Relaxed structures: HfFeB4

Films of HfFeB4 were cut with (010) or (110) faces. Each has the bulk's composition, and bare surfaces. Indices refer to the conventional cell of the ordered crystal (Cmmm). The in-plane lattice was held at the bulk's, and all atoms relaxed.

HfFeB4 (Cmmm), relaxed in GAM (VASP):
{"group": "Cmmm", "cell": {"a": 7.038, "b": 8.987, "c": 3.099}, "sites": [["B", "4h", 0.1218, 0, 0.5], ["B", "4j", 0, 0.4069, 0.5], ["B", "8q", 0.2264, 0.342, 0.5], ["Fe", "4g", 0.1765, 0.5, 0], ["Hf", "4i", 0, 0.2007, 0]]}

The (010) surface of HfFeB4 (Cmmm), 9.0 Å film, relaxed in r2SCAN (our DFT code):
24
Lattice="3.2191 0 0 0 7.0687 0 0 0 21.1153" pbc="T T F"
Hf 0 3.534 6.692
B 1.61 1.661 6.876
B 1.61 5.408 6.876
B 1.61 0 7.274
Fe 0 1.283 8.302
B 1.61 2.658 8.346
B 1.61 4.411 8.346
Fe 0 5.786 8.302
B 1.61 0 9.044
B 1.61 1.568 9.727
B 1.61 5.5 9.727
Hf 0 3.534 10.143
Hf 0 0 10.972
B 1.61 1.966 11.389
B 1.61 5.103 11.389
B 1.61 3.534 12.071
B 1.61 0.876 12.769
Fe 0 2.252 12.813
Fe 0 4.817 12.813
B 1.61 6.192 12.769
B 1.61 3.534 13.841
B 1.61 1.873 14.239
B 1.61 5.195 14.239
Hf 0 0 14.423

The (010) surface of HfFeB4 (Cmmm), 9.0 Å film, relaxed in PBEsol (our DFT code):
24
Lattice="3.194 0 0 0 7.0486 0 0 0 21.1153" pbc="T T F"
Hf 0 3.524 6.705
B 1.597 1.66 6.884
B 1.597 5.389 6.884
B 1.597 0 7.274
Fe 0 1.266 8.298
B 1.597 2.649 8.347
B 1.597 4.4 8.347
Fe 0 5.783 8.298
B 1.597 0 9.047
B 1.597 1.568 9.729
B 1.597 5.481 9.729
Hf 0 3.524 10.144
Hf 0 0 10.971
B 1.597 1.957 11.386
B 1.597 5.092 11.386
B 1.597 3.524 12.068
B 1.597 0.875 12.768
Fe 0 2.258 12.817
Fe 0 4.79 12.817
B 1.597 6.173 12.768
B 1.597 3.524 13.841
B 1.597 1.864 14.231
B 1.597 5.184 14.231
Hf 0 0 14.41

The (010) surface of HfFeB4 (Cmmm), 9.0 Å film, relaxed in GAM (VASP):
24
Lattice="3.0984 0 0 0 7.0379 0 0 0 21.1153" pbc="T T F"
Hf 0 3.519 6.738
B 1.549 1.659 6.865
B 1.549 5.379 6.865
B 1.549 0 7.276
Fe 0 1.237 8.305
Fe 0 5.801 8.305
B 1.549 2.645 8.35
B 1.549 4.393 8.35
B 1.549 0 9.044
B 1.549 1.574 9.735
B 1.549 5.464 9.735
Hf 0 3.519 10.143
Hf 0 0 10.972
B 1.549 1.945 11.38
B 1.549 5.093 11.38
B 1.549 3.519 12.072
B 1.549 0.874 12.765
Fe 0 2.282 12.811
Fe 0 4.756 12.811
B 1.549 6.164 12.765
B 1.549 3.519 13.839
B 1.549 1.86 14.251
B 1.549 5.178 14.251
Hf 0 0 14.377

The (110) surface of HfFeB4 (Cmmm), 11.1 Å film, relaxed in r2SCAN (our DFT code):
24
Lattice="3.2191 0 0 0 5.7304 0 0 0 22.7941" pbc="T T F"
B 1.61 3.466 6.484
B 1.61 5.201 6.573
Hf 0 1.41 7.001
Fe 0 4.334 7.62
B 1.61 2.894 8.071
B 1.61 5.663 8.267
B 1.61 1.463 8.986
B 1.61 4.202 9.133
Fe 0 2.767 9.622
Hf 0 5.688 10.271
B 1.61 1.913 10.717
B 1.61 3.706 10.741
B 1.61 0.845 12.077
B 1.61 4.782 12.053
Hf 0 2.8 12.523
Fe 0 5.721 13.172
B 1.61 4.286 13.661
B 1.61 1.294 13.808
B 1.61 2.825 14.528
B 1.61 5.594 14.723
Fe 0 4.154 15.175
Hf 0 1.348 15.793
B 1.61 3.287 16.221
B 1.61 5.023 16.31

The (110) surface of HfFeB4 (Cmmm), 11.1 Å film, relaxed in PBEsol (our DFT code):
24
Lattice="3.194 0 0 0 5.7188 0 0 0 22.7941" pbc="T T F"
B 1.597 3.453 6.492
B 1.597 5.191 6.578
Hf 0 1.404 7.033
Fe 0 4.312 7.615
B 1.597 2.883 8.08
B 1.597 5.649 8.269
B 1.597 1.455 9
B 1.597 4.193 9.137
Fe 0 2.765 9.617
Hf 0 5.675 10.277
B 1.597 1.908 10.717
B 1.597 3.695 10.745
B 1.597 4.776 12.05
B 1.597 0.845 12.077
Hf 0 2.796 12.517
Fe 0 5.706 13.177
B 1.597 4.278 13.657
B 1.597 1.298 13.794
B 1.597 2.822 14.525
B 1.597 5.588 14.714
Fe 0 4.159 15.179
Hf 0 1.348 15.761
B 1.597 3.28 16.217
B 1.597 5.017 16.302

The (110) surface of HfFeB4 (Cmmm), 11.1 Å film, relaxed in GAM (VASP):
24
Lattice="3.0984 0 0 0 5.7075 0 0 0 22.7941" pbc="T T F"
B 1.549 3.432 6.443
B 1.549 5.171 6.533
Hf 0 1.403 7.08
Fe 0 4.294 7.655
B 1.549 2.889 8.073
B 1.549 5.639 8.246
B 1.549 1.448 9.012
B 1.549 4.191 9.143
Fe 0 2.777 9.6
Hf 0 5.667 10.273
B 1.549 1.901 10.722
B 1.549 3.679 10.758
B 1.549 4.775 12.036
B 1.549 0.846 12.072
Hf 0 2.787 12.522
Fe 0 5.677 13.194
B 1.549 4.263 13.651
B 1.549 1.299 13.783
B 1.549 2.815 14.548
B 1.549 5.565 14.721
Fe 0 4.16 15.139
Hf 0 1.344 15.714
B 1.549 3.283 16.261
B 1.549 5.022 16.351
